Relaxed structures: P-3m1 MgCl2(0001) on P-3m1 CaCd2Sb2(0001)

7 cells of MgCl2(0001) on 4 of CaCd2Sb2(0001), with [1-540] along [11-20]; the film is strained by −2.4% and −2.4% in the plane and +3.0% along its normal. The learned potential PET-MAD placed the film on the substrate, for up to three pairs of terminations. DFT then relaxed up to 6 Å on each side of the interface, with the rest of the substrate held and the rest of the film rigid, and the same atoms of each slab alone.

The interface (12 Ca, 24 Cd, 56 Cl, 28 Mg and 24 Sb atoms), relaxed in r2SCAN+rVV10:
144
Lattice="9.3315 0 0 -4.6658 8.0813 0 0 0 57.6" pbc="T T F"
Cd 2.331 1.348 6.86
Cd 6.997 1.348 6.86
Cd -0.002 5.389 6.86
Cd 4.664 5.389 6.86
Sb -0.002 2.697 7.403
Sb 4.663 2.697 7.403
Sb -2.335 6.738 7.403
Sb 2.33 6.738 7.403
Ca 0.001 0 9.368
Ca 4.666 0 9.368
Ca -2.332 4.041 9.368
Ca 2.333 4.041 9.368
Sb 2.333 1.347 11.138
Sb 6.999 1.347 11.138
Sb 0 5.388 11.138
Sb 4.666 5.388 11.138
Cd 0 2.694 12.152
Cd 4.666 2.694 12.152
Cd -2.333 6.734 12.152
Cd 2.333 6.734 12.152
Cd 2.333 1.347 14.116
Cd 6.999 1.347 14.116
Cd 0 5.388 14.116
Cd 4.666 5.388 14.116
Sb 0 2.694 15.131
Sb 4.666 2.694 15.131
Sb -2.333 6.734 15.131
Sb 2.333 6.734 15.131
Ca 0 0 16.924
Ca 4.666 0 16.924
Ca -2.333 4.041 16.924
Ca 2.333 4.041 16.924
Sb 2.333 1.347 18.717
Sb 6.999 1.347 18.717
Sb 0 5.388 18.717
Sb 4.666 5.388 18.717
Cd 0 2.694 19.731
Cd 4.666 2.694 19.731
Cd -2.333 6.734 19.731
Cd 2.333 6.734 19.731
Cd 2.333 1.347 21.695
Cd 6.999 1.347 21.695
Cd 0 5.388 21.695
Cd 4.666 5.388 21.695
Sb 0.005 2.691 22.69
Sb 4.671 2.691 22.694
Sb -2.327 6.731 22.689
Sb 2.337 6.731 22.69
Ca -2.328 4.043 24.47
Ca 2.328 4.043 24.471
Ca -0.002 8.079 24.471
Ca 4.665 8.08 24.463
Sb 2.312 1.345 26.384
Sb 6.999 1.345 26.394
Sb -0.007 5.398 26.374
Sb 4.668 5.393 26.381
Cd 4.659 2.69 26.929
Cd -0.006 2.706 26.97
Cd -2.332 6.735 26.995
Cd 2.334 6.73 26.97
Cl -0.051 0.429 30.183
Cl 3.297 1.594 30.231
Cl 6.597 2.759 30.211
Cl 0.613 3.884 30.207
Cl 3.933 5.039 30.238
Cl -2.06 6.212 30.198
Cl 1.278 7.349 30.195
Mg 7.28 0.82 31.581
Mg 1.28 1.964 31.606
Mg 4.611 3.129 31.648
Mg -1.391 4.275 31.605
Mg 1.945 5.429 31.622
Mg 5.265 6.593 31.606
Mg -0.717 7.75 31.611
Cl 1.943 0.043 33.007
Cl 5.292 1.192 33.016
Cl -0.724 2.35 33.001
Cl 2.599 3.506 33.031
Cl 5.952 4.678 33.021
Cl -0.061 5.818 33.003
Cl 3.272 6.986 33.008
Cl -0.05 0.433 36.124
Cl 3.283 1.587 36.124
Cl 6.616 2.742 36.124
Cl 0.617 3.896 36.124
Cl 3.95 5.051 36.124
Cl -2.049 6.205 36.124
Cl 1.283 7.36 36.124
Mg 7.282 0.818 37.525
Mg 1.283 1.973 37.525
Mg 4.616 3.127 37.525
Mg -1.383 4.282 37.525
Mg 1.95 5.436 37.525
Mg 5.283 6.591 37.525
Mg -0.716 7.745 37.525
Cl 1.949 0.049 38.927
Cl 5.282 1.203 38.927
Cl -0.717 2.357 38.927
Cl 2.616 3.512 38.927
Cl 5.948 4.666 38.927
Cl -0.051 5.821 38.927
Cl 3.282 6.975 38.927
Cl -0.05 0.433 42.145
Cl 3.283 1.587 42.145
Cl 6.616 2.742 42.145
Cl 0.617 3.896 42.145
Cl 3.95 5.051 42.145
Cl -2.049 6.205 42.145
Cl 1.283 7.36 42.145
Mg 7.282 0.818 43.546
Mg 1.283 1.973 43.546
Mg 4.616 3.127 43.546
Mg -1.383 4.282 43.546
Mg 1.95 5.436 43.546
Mg 5.283 6.591 43.546
Mg -0.716 7.745 43.546
Cl 1.949 0.049 44.947
Cl 5.282 1.203 44.947
Cl -0.717 2.357 44.947
Cl 2.616 3.512 44.947
Cl 5.948 4.666 44.947
Cl -0.051 5.821 44.947
Cl 3.282 6.975 44.947
Cl -0.042 0.437 48.051
Cl 3.29 1.591 48.051
Cl 6.623 2.746 48.051
Cl 0.624 3.9 48.051
Cl 3.957 5.055 48.051
Cl -2.042 6.209 48.051
Cl 1.291 7.364 48.051
Mg 7.287 0.822 49.451
Mg 1.288 1.976 49.451
Mg 4.621 3.13 49.451
Mg -1.378 4.285 49.451
Mg 1.955 5.439 49.451
Mg 5.287 6.594 49.451
Mg -0.712 7.748 49.451
Cl 1.954 0.05 50.859
Cl 5.287 1.204 50.859
Cl -0.712 2.359 50.859
Cl 2.621 3.513 50.859
Cl 5.954 4.668 50.859
Cl -0.045 5.822 50.859
Cl 3.288 6.977 50.859

The strained slab of P-3m1 MgCl2(0001) alone (56 Cl and 28 Mg atoms), relaxed in r2SCAN+rVV10:
84
Lattice="9.3315 0 0 -4.6658 8.0813 0 0 0 34.56" pbc="T T F"
Cl -0.042 0.433 6.952
Cl 3.291 1.587 6.952
Cl 6.623 2.742 6.952
Cl 0.624 3.897 6.952
Cl 3.957 5.051 6.952
Cl -2.042 6.205 6.952
Cl 1.291 7.36 6.952
Mg 7.289 0.82 8.36
Mg 1.29 1.975 8.36
Mg 4.623 3.129 8.36
Mg -1.376 4.284 8.36
Mg 1.957 5.438 8.36
Mg 5.29 6.593 8.36
Mg -0.709 7.747 8.36
Cl 1.958 0.05 9.758
Cl 5.291 1.204 9.758
Cl -0.708 2.358 9.758
Cl 2.625 3.513 9.758
Cl 5.957 4.667 9.758
Cl -0.041 5.822 9.758
Cl 3.291 6.976 9.758
Cl -0.038 0.437 12.873
Cl 3.295 1.592 12.873
Cl 6.627 2.746 12.873
Cl 0.629 3.901 12.873
Cl 3.961 5.055 12.873
Cl -2.037 6.21 12.873
Cl 1.295 7.364 12.873
Mg 7.294 0.823 14.274
Mg 1.295 1.977 14.274
Mg 4.628 3.132 14.274
Mg -1.371 4.286 14.274
Mg 1.962 5.441 14.274
Mg 5.294 6.595 14.274
Mg -0.705 7.75 14.274
Cl 1.961 0.053 15.675
Cl 5.293 1.207 15.675
Cl -0.705 2.362 15.675
Cl 2.627 3.516 15.675
Cl 5.96 4.671 15.675
Cl -0.039 5.825 15.675
Cl 3.294 6.98 15.675
Cl -0.038 0.437 18.893
Cl 3.295 1.592 18.893
Cl 6.627 2.746 18.893
Cl 0.629 3.901 18.893
Cl 3.961 5.055 18.893
Cl -2.037 6.21 18.893
Cl 1.295 7.364 18.893
Mg 7.294 0.823 20.294
Mg 1.295 1.977 20.294
Mg 4.628 3.132 20.294
Mg -1.371 4.286 20.294
Mg 1.962 5.441 20.294
Mg 5.294 6.595 20.294
Mg -0.705 7.75 20.294
Cl 1.961 0.053 21.695
Cl 5.293 1.207 21.695
Cl -0.705 2.362 21.695
Cl 2.627 3.516 21.695
Cl 5.96 4.671 21.695
Cl -0.039 5.825 21.695
Cl 3.294 6.98 21.695
Cl -0.031 0.441 24.8
Cl 3.302 1.596 24.8
Cl 6.635 2.75 24.8
Cl 0.636 3.905 24.8
Cl 3.969 5.059 24.8
Cl -2.03 6.213 24.8
Cl 1.302 7.368 24.8
Mg 7.299 0.826 26.199
Mg 1.3 1.98 26.199
Mg 4.632 3.135 26.199
Mg -1.366 4.289 26.199
Mg 1.966 5.444 26.199
Mg 5.299 6.598 26.199
Mg -0.7 7.753 26.199
Cl 1.966 0.054 27.608
Cl 5.299 1.209 27.608
Cl -0.7 2.363 27.608
Cl 2.633 3.518 27.608
Cl 5.965 4.672 27.608
Cl -0.034 5.827 27.608
Cl 3.299 6.981 27.608
